Relaxed point defects in RuO4 (C2/c)

Each is one defect in a periodic cell, named by the atoms that it adds and removes. Nearby atoms may have rearranged, and its site needn't be the most stable one. Unless it was free, the lattice is the bulk crystal's, which may come from another functional.

One O vacancy (O47Ru12, charge +2), loosely relaxed in r2SCAN+rVV10:
59
Lattice="0.8662 6.4268 7.3652 -0.8662 6.4268 -7.3652 -9.1044 4.2846 0.006" pbc="T T T"
O -1.364 6.317 -6.489
Ru -6.671 9.681 -5.662
O -8.081 10.745 -5.248
Ru -0.785 7.106 -5.135
O -6.321 8.729 -4.343
O -1.679 6.455 -3.889
O -8.754 12.366 -3.411
O -4.167 10.467 -3.293
O -4.163 6.348 -3.074
O -8.734 8.553 -3.068
O -6.964 6.6 -2.272
O -2.344 8.641 -2.328
O -2.423 4.395 -2.23
O -6.894 10.738 -2.171
Ru -3.669 9.607 -1.927
Ru -8.233 11.705 -1.896
Ru -3.733 5.354 -1.782
Ru -8.273 7.538 -1.789
O -0.425 10.935 -1.466
O -5.036 4.372 -1.355
O -4.939 8.637 -1.401
O -4.982 12.93 -1.443
O -0.442 2.252 -1.343
O -0.374 6.48 -1.3
O -7.851 12.922 -0.817
O -7.698 4.25 -0.653
O -3.235 10.671 -0.7
O -3.289 6.304 -0.465
O -7.822 8.48 -0.469
O -3.379 2.066 -0.416
O -6.014 15.116 0.387
O -1.356 8.671 0.517
O -5.891 10.844 0.497
O -5.969 6.539 0.571
O -1.452 4.315 0.671
O -4.488 4.227 1.41
O -4.175 8.469 1.432
O -8.843 10.64 1.395
O -4.108 12.743 1.405
O -8.526 14.702 1.449
Ru -0.861 9.599 1.826
Ru -5.429 11.78 1.818
Ru -1.005 5.375 1.907
Ru -5.5 7.531 1.86
O -0.3 2.278 1.977
O -2.04 10.75 2.19
O -2.327 6.321 2.338
O -6.801 8.516 2.272
O -6.716 12.776 2.267
O -5.016 10.776 3.104
O -0.501 4.463 3.235
O -5.116 6.537 3.169
O -0.594 8.615 3.158
O -7.759 10.682 4.113
O -3.214 8.51 4.284
O -6.089 8.668 4.98
O -1.455 6.618 5.229
Ru -7.341 9.705 5.411
Ru -2.821 7.531 5.595

One O vacancy (O47Ru12, charge +1, atomic moments summing to 0.9 μB), loosely relaxed in r2SCAN+rVV10:
59
Lattice="0.8662 6.4268 7.3652 -0.8662 6.4268 -7.3652 -9.1044 4.2846 0.006" pbc="T T T"
O -1.531 6.305 -6.543
Ru -6.651 9.652 -5.662
O -8.107 10.677 -5.307
Ru -0.759 7.072 -5.238
O -6.309 8.734 -4.307
O -1.589 6.492 -3.903
O -8.684 12.477 -3.314
O -4.153 10.538 -3.23
O -4.16 6.36 -3.092
O -8.782 8.524 -3.056
O -6.97 6.61 -2.275
O -2.34 8.696 -2.291
O -2.412 4.405 -2.248
O -6.873 10.764 -2.161
Ru -3.667 9.649 -1.881
Ru -8.209 11.735 -1.85
Ru -3.719 5.369 -1.804
Ru -8.291 7.527 -1.781
O -5.016 4.381 -1.379
O -4.937 8.659 -1.388
O -0.392 10.938 -1.436
O -4.97 12.95 -1.399
O -0.441 2.215 -1.335
O -0.374 6.489 -1.326
O -7.637 4.262 -0.707
O -7.834 12.887 -0.691
O -3.243 10.687 -0.626
O -3.283 6.325 -0.487
O -7.848 8.481 -0.467
O -3.28 2.044 -0.434
O -5.976 15.052 0.398
O -5.997 6.564 0.545
O -1.385 8.64 0.528
O -5.887 10.833 0.524
O -1.488 4.348 0.642
O -4.499 4.248 1.38
O -4.195 8.477 1.415
O -8.856 10.636 1.404
O -4.159 12.78 1.434
O -8.598 14.691 1.493
O 0.006 2.271 1.75
Ru -5.521 7.537 1.841
Ru -5.453 11.783 1.846
Ru -1.036 5.381 1.895
Ru -0.916 9.564 1.852
O -2.124 10.675 2.222
O -2.351 6.342 2.321
O -6.812 8.53 2.267
O -6.767 12.738 2.294
O -5.13 6.536 3.141
O -5.012 10.786 3.129
O -0.558 4.465 3.225
O -0.633 8.568 3.176
O -7.759 10.654 4.096
O -3.216 8.509 4.296
O -6.072 8.645 4.961
O -1.47 6.573 5.175
Ru -7.312 9.695 5.402
Ru -2.797 7.52 5.593

One interstitial O atom (O49Ru12, charge -2), loosely relaxed in r2SCAN+rVV10:
61
Lattice="0.8662 6.4268 7.3652 -0.8662 6.4268 -7.3652 -9.1044 4.2846 0.006" pbc="T T T"
Ru -1.81 7.482 -5.547
Ru -6.417 9.597 -5.549
O -3.098 8.494 -5.135
O -7.723 10.578 -5.126
O -1.452 6.48 -4.233
O -6 8.637 -4.225
O -4.106 10.519 -3.369
O -4.092 6.438 -3.059
O -8.653 8.517 -3.108
O -8.617 12.749 -3.139
O -2.359 4.422 -2.33
O -6.894 6.567 -2.257
O -2.293 8.665 -2.348
O -6.882 10.78 -2.246
Ru -3.577 9.701 -1.987
Ru -3.641 5.392 -1.812
Ru -8.204 7.535 -1.808
Ru -8.186 11.772 -1.828
O -0.404 2.272 -1.374
O -4.953 4.415 -1.394
O -0.395 6.515 -1.401
O -0.371 10.811 -1.409
O -4.945 12.976 -1.446
O -4.862 8.806 -1.339
O -3.056 10.855 -0.88
O -3.227 2.119 -0.57
O -7.758 4.214 -0.547
O -3.16 6.296 -0.471
O -7.757 8.499 -0.494
O -7.763 12.75 -0.519
O -1.323 4.343 0.536
O -6.005 6.409 0.53
O -1.271 8.592 0.503
O -1.365 12.958 0.486
O -5.973 15.048 0.506
O -5.821 10.823 0.63
O -4.234 4.136 1.384
O -8.707 6.292 1.438
O -4.019 8.082 1.399
O -8.719 10.617 1.399
O -8.736 14.963 1.411
O -3.48 10.436 1.475
O -4.206 12.945 1.556
Ru -0.889 5.321 1.847
Ru -5.449 7.323 1.842
Ru -0.871 9.589 1.842
Ru -5.418 11.823 1.936
O -6.606 8.492 2.249
O -2.366 10.623 2.227
O -6.808 12.745 2.227
O -2.2 6.27 2.325
O -0.419 4.339 3.143
O -5.131 6.335 3.177
O -0.536 8.632 3.21
O -5.145 10.967 3.371
O -3.259 8.528 4.178
O -7.784 10.627 4.213
O -1.469 6.623 5.031
O -6.008 8.676 5.078
Ru -2.796 7.563 5.49
Ru -7.317 9.654 5.513

One interstitial O atom (O49Ru12, charge -1, atomic moments summing to 0.9 μB), loosely relaxed in r2SCAN+rVV10:
61
Lattice="0.8662 6.4268 7.3652 -0.8662 6.4268 -7.3652 -9.1044 4.2846 0.006" pbc="T T T"
Ru -1.816 7.476 -5.551
Ru -6.416 9.596 -5.543
O -3.105 8.479 -5.142
O -7.718 10.577 -5.122
O -1.447 6.476 -4.245
O -5.997 8.638 -4.222
O -4.103 10.516 -3.363
O -4.096 6.436 -3.064
O -8.649 8.523 -3.098
O -8.623 12.75 -3.131
O -2.293 8.657 -2.361
O -2.364 4.422 -2.341
O -6.894 6.577 -2.26
O -6.889 10.8 -2.246
Ru -3.571 9.694 -1.986
Ru -3.643 5.39 -1.824
Ru -8.199 7.539 -1.807
Ru -8.192 11.781 -1.819
O -0.395 2.277 -1.373
O -4.948 4.414 -1.396
O -0.395 6.524 -1.393
O -0.367 10.818 -1.417
O -4.933 12.976 -1.432
O -4.855 8.808 -1.328
O -3.048 10.84 -0.876
O -3.231 2.117 -0.578
O -7.76 4.224 -0.556
O -3.165 6.294 -0.488
O -7.754 8.505 -0.499
O -7.755 12.758 -0.521
O -1.332 4.351 0.536
O -6.01 6.405 0.536
O -1.317 8.632 0.521
O -1.378 12.963 0.484
O -5.97 15.048 0.514
O -5.828 10.82 0.628
O -4.236 4.131 1.385
O -8.718 6.286 1.439
O -4.028 8.077 1.398
O -8.723 10.612 1.407
O -8.717 14.994 1.399
O -3.472 10.415 1.461
O -4.201 12.931 1.546
Ru -0.892 5.322 1.846
Ru -5.455 7.32 1.845
Ru -0.817 9.597 1.873
Ru -5.418 11.818 1.931
O -6.609 8.491 2.249
O -2.368 10.61 2.218
O -6.804 12.742 2.235
O -2.208 6.257 2.314
O -0.417 4.342 3.136
O -5.137 6.341 3.186
O -0.536 8.611 3.237
O -5.137 10.96 3.363
O -3.264 8.512 4.182
O -7.783 10.629 4.21
O -1.47 6.617 5.037
O -6.008 8.693 5.076
Ru -2.792 7.557 5.487
Ru -7.318 9.662 5.51

O in place of one Ru atom (O49Ru11, charge +2), loosely relaxed in r2SCAN+rVV10:
60
Lattice="0.8662 6.4268 7.3652 -0.8662 6.4268 -7.3652 -9.1044 4.2846 0.006" pbc="T T T"
O -2.011 6.866 -6.434
Ru -6.401 9.63 -5.509
O -1.864 6.719 -5.113
O -7.676 10.656 -5.086
O -1.077 8.491 -4.883
O -5.996 8.65 -4.202
O -4.118 10.577 -3.152
O -8.541 12.898 -3.213
O -8.669 8.504 -3.113
O -3.87 6.36 -3.017
O -6.885 6.58 -2.301
O -2.326 8.686 -2.284
O -6.891 10.873 -2.284
O -2.309 4.237 -2.236
Ru -8.203 11.847 -1.907
Ru -3.531 5.291 -1.762
Ru -8.193 7.525 -1.832
Ru -3.667 9.616 -1.843
O -0.431 6.584 -1.595
O -0.364 2.238 -1.364
O -4.914 4.416 -1.383
O -4.943 8.609 -1.414
O -5.035 12.972 -1.38
O -0.393 10.958 -1.212
O -3.212 1.959 -0.461
O -7.73 4.363 -0.502
O -7.762 8.493 -0.513
O -3.274 10.593 -0.531
O -7.84 12.76 -0.546
O -3.007 6.148 -0.398
O -1.558 12.294 0.315
O -5.847 6.497 0.527
O -1.376 8.665 0.606
O -5.922 10.81 0.558
O -5.991 15.091 0.555
O -1.266 4.09 0.815
O 0.042 2.543 1.439
O -4.187 4.117 1.427
O -4.183 8.505 1.417
O -8.837 10.63 1.458
O -4.118 12.705 1.452
O -8.802 14.925 1.552
Ru -5.472 7.505 1.823
Ru -0.967 9.599 1.948
Ru -5.468 11.775 1.864
Ru -0.963 5.346 1.983
O -6.837 8.43 2.21
O -2.335 6.25 2.291
O -6.757 12.781 2.267
O -2.294 10.52 2.42
O -5.042 6.562 3.149
O -0.505 8.576 3.204
O -5.097 10.795 3.182
O -0.479 4.532 3.376
O -3.279 8.531 4.308
O -7.772 10.642 4.274
O -1.581 6.505 5.05
O -6.041 8.728 5.202
Ru -2.847 7.496 5.561
Ru -7.31 9.743 5.619

O in place of one Ru atom (O49Ru11, charge +1, atomic moments summing to 0.8 μB), loosely relaxed in r2SCAN+rVV10:
60
Lattice="0.8662 6.4268 7.3652 -0.8662 6.4268 -7.3652 -9.1044 4.2846 0.006" pbc="T T T"
O -2.062 6.723 -6.472
Ru -6.389 9.648 -5.505
O -1.822 6.495 -5.172
O -7.67 10.646 -5.039
O -0.969 8.28 -4.921
O -5.945 8.65 -4.225
O -4.125 10.591 -3.188
O -3.963 6.354 -3.139
O -8.644 8.538 -3.096
O -8.489 12.912 -3.01
O -6.892 6.582 -2.278
O -2.348 8.691 -2.302
O -2.315 4.375 -2.17
O -6.865 10.86 -2.162
Ru -3.695 9.615 -1.883
Ru -3.613 5.387 -1.803
Ru -8.198 7.536 -1.818
Ru -8.158 11.849 -1.74
O -4.98 8.607 -1.48
O -0.385 2.253 -1.39
O -4.958 4.457 -1.402
O -0.403 6.607 -1.437
O -5.018 12.995 -1.401
O -0.391 10.885 -1.331
O -3.33 10.582 -0.553
O -3.2 1.976 -0.471
O -7.827 4.323 -0.488
O -3.203 6.367 -0.495
O -7.767 8.477 -0.484
O -7.771 12.756 -0.377
O -1.598 12.145 0.26
O -1.346 4.359 0.631
O -5.935 6.505 0.586
O -1.365 8.665 0.604
O -5.933 10.783 0.61
O -5.992 15.121 0.553
O -4.199 4.163 1.412
O -8.903 6.599 1.41
O -4.194 8.482 1.408
O -4.13 12.703 1.424
O -8.768 10.654 1.462
O -8.801 14.928 1.556
Ru -0.961 5.399 1.902
Ru -5.476 7.496 1.869
Ru -0.959 9.588 1.948
Ru -5.464 11.776 1.885
O -2.293 6.351 2.281
O -6.794 8.446 2.327
O -6.746 12.783 2.304
O -2.296 10.49 2.428
O -0.52 4.462 3.236
O -5.01 6.536 3.169
O -0.481 8.584 3.211
O -5.059 10.811 3.205
O -7.75 10.641 4.247
O -3.247 8.559 4.297
O -1.562 6.523 5.045
O -5.999 8.76 5.212
Ru -2.826 7.516 5.548
Ru -7.321 9.724 5.587

O in place of one Ru atom (O49Ru11, charge -1, atomic moments summing to 0.9 μB), loosely relaxed in r2SCAN+rVV10:
60
Lattice="0.8662 6.4268 7.3652 -0.8662 6.4268 -7.3652 -9.1044 4.2846 0.006" pbc="T T T"
O -2.11 6.652 -6.636
O -1.78 7.486 -5.519
Ru -6.311 9.598 -5.519
O -2.864 8.303 -5.133
O -7.614 10.562 -5.078
O -1.444 6.636 -4.428
O -5.869 8.619 -4.218
O -4.099 6.37 -3.151
O -4.04 10.605 -3.176
O -8.593 12.804 -3.163
O -8.597 8.505 -3.125
O -2.317 4.451 -2.325
O -6.893 6.522 -2.256
O -6.879 10.834 -2.289
O -2.306 8.687 -2.243
Ru -3.639 5.394 -1.866
Ru -8.196 11.805 -1.873
Ru -8.197 7.505 -1.826
Ru -3.623 9.65 -1.847
O -0.413 6.543 -1.497
O -0.415 2.264 -1.443
O -4.926 4.389 -1.438
O -4.932 8.672 -1.418
O -4.932 12.987 -1.377
O -0.391 10.882 -1.349
O -3.217 2.11 -0.514
O -7.702 4.226 -0.526
O -3.219 6.361 -0.547
O -7.78 8.453 -0.492
O -3.216 10.644 -0.546
O -7.787 12.756 -0.538
O -1.383 4.354 0.546
O -5.935 6.478 0.549
O -1.343 8.662 0.527
O -5.902 10.779 0.525
O -5.886 15.056 0.534
O -4.155 4.167 1.412
O -4.187 8.423 1.412
O -8.724 10.576 1.398
O -4.174 12.726 1.411
O -8.711 14.888 1.436
O 0.17 1.881 1.455
Ru -0.927 5.321 1.845
Ru -0.92 9.637 1.841
Ru -5.474 11.752 1.836
Ru -5.496 7.455 1.85
O -2.231 6.296 2.297
O -6.792 8.441 2.279
O -2.231 10.608 2.251
O -6.781 12.726 2.27
O -0.476 4.352 3.143
O -5.041 10.773 3.143
O -5.054 6.49 3.16
O -0.498 8.662 3.155
O -3.167 8.479 4.229
O -7.732 10.649 4.241
O -6.025 8.672 5.116
O -1.43 6.557 5.188
Ru -2.753 7.534 5.566
Ru -7.308 9.679 5.555

Ru in place of one O atom (O47Ru13, charge +2), loosely relaxed in r2SCAN+rVV10:
60
Lattice="0.8662 6.4268 7.3652 -0.8662 6.4268 -7.3652 -9.1044 4.2846 0.006" pbc="T T T"
Ru -1.606 7.289 -5.376
Ru -6.489 9.563 -5.44
O -7.94 10.372 -4.841
O -2.807 8.023 -4.462
O -5.861 8.611 -4.212
Ru -0.569 5.616 -4.019
O -3.926 10.676 -3.165
O -8.137 13.213 -3.215
O -2.217 5.06 -3.059
O -8.664 8.332 -3.057
O -4.542 6.557 -3.006
O -0.278 6.666 -2.35
O -6.603 11.098 -2.405
Ru -3.567 5.589 -2.056
O -6.945 6.407 -2.088
O -2.226 8.807 -2.07
Ru -7.985 11.992 -2.083
Ru -3.588 9.762 -1.793
Ru -8.226 7.397 -1.669
O -4.442 4.261 -1.539
O -4.916 8.781 -1.446
O -0.302 10.812 -1.312
O -5.014 13.009 -1.276
O -0.424 2.176 -1.192
O -3.038 6.461 -0.726
O -3.276 10.777 -0.487
O -7.959 12.603 -0.529
O -7.749 4.239 -0.396
O -7.769 8.425 -0.427
O -3.222 2.021 -0.333
O -1.252 8.681 0.446
O -1.426 4.285 0.451
O -5.875 6.444 0.474
O -5.977 10.837 0.551
O -6.01 15.001 0.627
O -1.353 12.805 0.715
O -4.048 8.376 1.166
O -8.786 10.536 1.283
O -4.497 4.282 1.46
O -4.295 12.774 1.536
O -8.597 6.188 1.562
Ru -5.368 7.483 1.705
Ru -0.95 5.253 1.755
O 0.043 10.769 1.847
Ru -1.192 9.507 1.897
Ru -5.613 11.785 1.891
O -6.628 8.514 2.123
O -2.249 6.211 2.233
O -2.656 10.246 2.221
O -6.943 12.745 2.298
O -0.452 4.284 3.037
O -4.912 6.574 3.047
O -0.805 8.464 3.15
O -5.217 10.794 3.194
O -3.166 8.515 4.404
O -7.794 10.697 4.356
O -5.941 8.832 5.17
O -1.507 6.512 5.273
Ru -7.295 9.719 5.63
Ru -2.793 7.508 5.702

Ru in place of one O atom (O47Ru13, charge +4, atomic moments summing to 1.9 μB), loosely relaxed in r2SCAN+rVV10:
60
Lattice="0.8662 6.4268 7.3652 -0.8662 6.4268 -7.3652 -9.1044 4.2846 0.006" pbc="T T T"
Ru -1.69 7.448 -5.484
Ru -6.487 9.573 -5.471
O -7.975 10.397 -4.894
O -2.871 8.117 -4.518
O -5.825 8.678 -4.229
Ru -0.564 5.584 -4.075
O -2.229 5.068 -3.17
O -8.663 8.341 -3.176
O -3.874 10.7 -3.127
O -7.972 13.301 -3.125
O -4.58 6.584 -2.963
O -9.344 10.986 -2.533
O -6.54 11.088 -2.451
Ru -3.585 5.559 -2.107
O -6.988 6.443 -2.074
O -2.295 8.687 -2.099
Ru -7.906 11.983 -2.111
Ru -3.589 9.732 -1.782
O -4.46 4.209 -1.683
Ru -8.256 7.464 -1.714
O -4.98 8.827 -1.48
O -0.291 10.77 -1.27
O -5.047 12.995 -1.289
O -0.464 2.289 -1.198
O -3.03 6.326 -0.735
O -7.802 8.551 -0.529
O -7.924 12.454 -0.516
O -3.211 10.685 -0.447
O -3.28 1.996 -0.275
O -7.842 4.249 -0.273
O -5.941 6.378 0.474
O -1.22 8.566 0.458
O -1.385 4.3 0.586
O -5.932 10.834 0.564
O -1.435 12.979 0.62
O -5.994 14.978 0.632
O -4.086 8.331 1.025
O -4.515 4.289 1.401
O -8.702 10.517 1.41
O -8.679 6.357 1.546
Ru -5.385 7.463 1.647
O -4.24 12.738 1.601
O -0.075 10.815 1.826
Ru -0.896 5.273 1.883
Ru -1.184 9.393 1.902
Ru -5.594 11.777 1.912
O -6.635 8.498 2.08
O -2.174 6.277 2.332
O -2.702 9.967 2.269
O -6.915 12.774 2.266
O -4.878 6.595 3.001
O -0.662 8.413 3.143
O -0.431 4.302 3.176
O -5.258 10.788 3.232
O -3.087 8.483 4.425
O -7.833 10.724 4.456
O -5.922 8.921 5.274
O -1.503 6.47 5.38
Ru -2.798 7.475 5.744
Ru -7.322 9.74 5.719

Ru in place of one O atom (O47Ru13, charge -2, atomic moments summing to 1.8 μB), loosely relaxed in r2SCAN+rVV10:
60
Lattice="0.8662 6.4268 7.3652 -0.8662 6.4268 -7.3652 -9.1044 4.2846 0.006" pbc="T T T"
Ru -1.602 7.286 -5.378
Ru -6.522 9.574 -5.435
O -7.929 10.524 -4.848
O -2.813 8.092 -4.509
O -5.928 8.63 -4.153
Ru -0.575 5.676 -4.029
O -8.231 13.18 -3.251
O -3.986 10.61 -3.188
O -4.432 6.47 -3.125
O -8.518 8.456 -3.123
O -2.126 4.892 -3.004
O -0.342 6.657 -2.295
O -6.663 10.957 -2.287
Ru -3.507 5.54 -2.055
O -6.935 6.402 -2.127
O -2.234 8.804 -2.064
Ru -8.007 11.974 -2.077
Ru -3.623 9.72 -1.8
Ru -8.204 7.451 -1.73
O -4.472 4.255 -1.499
O -0.469 2.23 -1.375
O -4.913 8.695 -1.43
O -0.32 10.827 -1.32
O -5.042 12.971 -1.315
O -2.954 6.436 -0.718
O -7.761 4.275 -0.46
O -3.335 10.773 -0.512
O -7.97 12.686 -0.534
O -3.243 1.976 -0.358
O -7.815 8.461 -0.427
O -1.449 4.24 0.544
O -5.867 6.475 0.495
O -1.25 8.67 0.51
O -5.974 10.808 0.574
O -6.126 15.046 0.602
O -1.329 12.765 0.709
O -4.037 8.395 1.232
O -8.795 10.525 1.287
O -4.435 4.235 1.457
O -8.581 6.181 1.522
O -4.297 12.793 1.498
Ru -5.361 7.485 1.747
Ru -0.964 5.262 1.801
O 0.117 10.794 1.839
Ru -5.595 11.79 1.893
Ru -1.155 9.54 1.96
O -6.614 8.527 2.188
O -2.621 10.372 2.191
O -2.25 6.255 2.256
O -6.93 12.74 2.306
O -0.463 4.338 3.122
O -4.897 6.551 3.071
O -5.177 10.815 3.206
O -0.739 8.534 3.261
O -7.787 10.649 4.286
O -3.206 8.495 4.385
O -1.538 6.47 5.216
O -5.941 8.8 5.176
Ru -7.297 9.709 5.601
Ru -2.819 7.474 5.669

Ru in place of one O atom (O47Ru13, charge +3, atomic moments summing to 1 μB), loosely relaxed in r2SCAN+rVV10:
60
Lattice="0.8662 6.4268 7.3652 -0.8662 6.4268 -7.3652 -9.1044 4.2846 0.006" pbc="T T T"
Ru -1.628 7.333 -5.405
Ru -6.498 9.566 -5.43
O -7.97 10.395 -4.843
O -2.83 8.043 -4.485
O -5.848 8.626 -4.214
Ru -0.568 5.607 -4.025
O -3.923 10.676 -3.164
O -8.098 13.23 -3.198
O -2.201 5.044 -3.081
O -8.642 8.323 -3.081
O -4.55 6.554 -3
O -9.36 10.946 -2.38
O -6.585 11.113 -2.406
Ru -3.567 5.579 -2.072
O -6.941 6.403 -2.086
O -2.229 8.79 -2.085
Ru -7.967 11.999 -2.08
Ru -3.583 9.758 -1.796
Ru -8.218 7.398 -1.677
O -4.451 4.26 -1.565
O -4.914 8.779 -1.454
O -0.303 10.802 -1.298
O -5.025 13.013 -1.279
O -0.42 2.19 -1.195
O -3.018 6.442 -0.753
O -3.265 10.764 -0.486
O -7.955 12.593 -0.523
O -7.764 4.236 -0.372
O -7.761 8.43 -0.442
O -3.242 2.027 -0.327
O -1.414 4.287 0.467
O -5.864 6.429 0.472
O -1.259 8.66 0.454
O -5.973 10.837 0.553
O -6.027 15.008 0.647
O -1.362 12.838 0.697
O -4.035 8.363 1.155
O -8.772 10.537 1.298
O -4.506 4.276 1.469
O -4.293 12.773 1.546
O -8.621 6.229 1.551
Ru -5.358 7.477 1.698
Ru -0.935 5.254 1.772
Ru -1.207 9.479 1.903
O -0.004 10.794 1.855
Ru -5.616 11.783 1.895
O -6.617 8.508 2.113
O -2.236 6.213 2.247
O -2.675 10.198 2.239
O -6.944 12.749 2.296
O -4.906 6.569 3.044
O -0.44 4.284 3.053
O -0.814 8.444 3.154
O -5.222 10.794 3.2
O -3.162 8.517 4.402
O -7.804 10.696 4.375
O -5.941 8.841 5.19
O -1.514 6.514 5.287
Ru -7.302 9.719 5.647
Ru -2.802 7.509 5.705

Ru in place of one O atom (O47Ru13, charge +1, atomic moments summing to 0.9 μB), loosely relaxed in r2SCAN+rVV10:
60
Lattice="0.8662 6.4268 7.3652 -0.8662 6.4268 -7.3652 -9.1044 4.2846 0.006" pbc="T T T"
Ru -1.606 7.288 -5.382
Ru -6.502 9.572 -5.447
O -7.946 10.416 -4.87
O -2.833 8.011 -4.485
O -5.907 8.62 -4.193
Ru -0.579 5.637 -4.047
O -3.949 10.668 -3.171
O -8.192 13.204 -3.214
O -2.215 5.048 -3.066
O -8.666 8.358 -3.075
O -4.543 6.552 -3.008
O -6.639 11.025 -2.361
O -0.306 6.648 -2.33
Ru -3.562 5.579 -2.06
O -6.956 6.428 -2.111
O -2.246 8.802 -2.081
Ru -8.004 11.977 -2.076
Ru -3.605 9.756 -1.798
Ru -8.233 7.426 -1.69
O -4.442 4.254 -1.526
O -4.93 8.775 -1.439
O -0.294 10.806 -1.303
O -5.012 12.989 -1.301
O -0.439 2.213 -1.214
O -3.011 6.449 -0.732
O -3.284 10.776 -0.498
O -7.969 12.615 -0.521
O -7.749 4.248 -0.406
O -7.776 8.456 -0.447
O -3.225 2 -0.345
O -1.416 4.283 0.504
O -5.874 6.458 0.464
O -1.262 8.643 0.472
O -5.965 10.828 0.561
O -6.045 15.005 0.624
O -1.33 12.8 0.695
O -4.049 8.386 1.174
O -8.77 10.531 1.328
O -4.471 4.258 1.446
O -4.272 12.766 1.529
O -8.601 6.201 1.563
Ru -5.367 7.485 1.705
Ru -0.944 5.262 1.8
O 0.065 10.788 1.801
Ru -1.167 9.514 1.906
Ru -5.59 11.781 1.894
O -6.625 8.516 2.135
O -2.633 10.283 2.213
O -2.239 6.229 2.267
O -6.916 12.744 2.303
O -4.905 6.565 3.035
O -0.456 4.298 3.09
O -0.723 8.497 3.176
O -5.196 10.793 3.2
O -7.791 10.679 4.35
O -3.164 8.501 4.391
O -5.93 8.828 5.18
O -1.503 6.498 5.254
Ru -7.289 9.71 5.633
Ru -2.793 7.491 5.685

Ru in place of one O atom (O47Ru13, charge -1, atomic moments summing to 2.7 μB), loosely relaxed in r2SCAN+rVV10:
60
Lattice="0.8662 6.4268 7.3652 -0.8662 6.4268 -7.3652 -9.1044 4.2846 0.006" pbc="T T T"
Ru -1.602 7.288 -5.377
Ru -6.52 9.586 -5.435
O -7.94 10.488 -4.85
O -2.813 8.072 -4.499
O -5.943 8.626 -4.165
Ru -0.576 5.669 -4.027
O -8.21 13.18 -3.272
O -3.986 10.608 -3.19
O -4.425 6.48 -3.109
O -8.554 8.425 -3.108
O -2.124 4.921 -3.008
O -0.337 6.666 -2.308
O -6.673 10.984 -2.314
Ru -3.503 5.536 -2.051
O -6.909 6.429 -2.1
O -2.231 8.812 -2.064
Ru -8.018 11.994 -2.078
Ru -3.622 9.724 -1.801
Ru -8.215 7.427 -1.724
O -4.459 4.247 -1.518
O -4.911 8.703 -1.427
O -0.487 2.242 -1.346
O -0.315 10.827 -1.318
O -5.037 12.969 -1.308
O -2.954 6.45 -0.735
O -7.756 4.277 -0.46
O -3.333 10.778 -0.517
O -7.976 12.688 -0.535
O -3.241 1.981 -0.369
O -7.8 8.429 -0.421
O -1.45 4.246 0.533
O -5.856 6.475 0.499
O -1.241 8.671 0.506
O -5.98 10.811 0.583
O -6.104 15.024 0.627
O -1.335 12.779 0.705
O -4.029 8.395 1.225
O -8.791 10.517 1.28
O -4.45 4.249 1.456
O -8.567 6.164 1.529
O -4.308 12.795 1.503
Ru -5.352 7.491 1.745
Ru -0.961 5.26 1.792
O 0.101 10.795 1.85
Ru -5.603 11.793 1.899
Ru -1.163 9.539 1.954
O -6.603 8.534 2.18
O -2.627 10.362 2.199
O -2.248 6.246 2.25
O -6.942 12.736 2.31
O -0.462 4.335 3.109
O -4.889 6.562 3.072
O -0.75 8.529 3.249
O -5.182 10.824 3.213
O -7.782 10.651 4.294
O -3.207 8.482 4.377
O -1.539 6.47 5.219
O -5.942 8.797 5.178
Ru -7.293 9.708 5.604
Ru -2.819 7.472 5.667
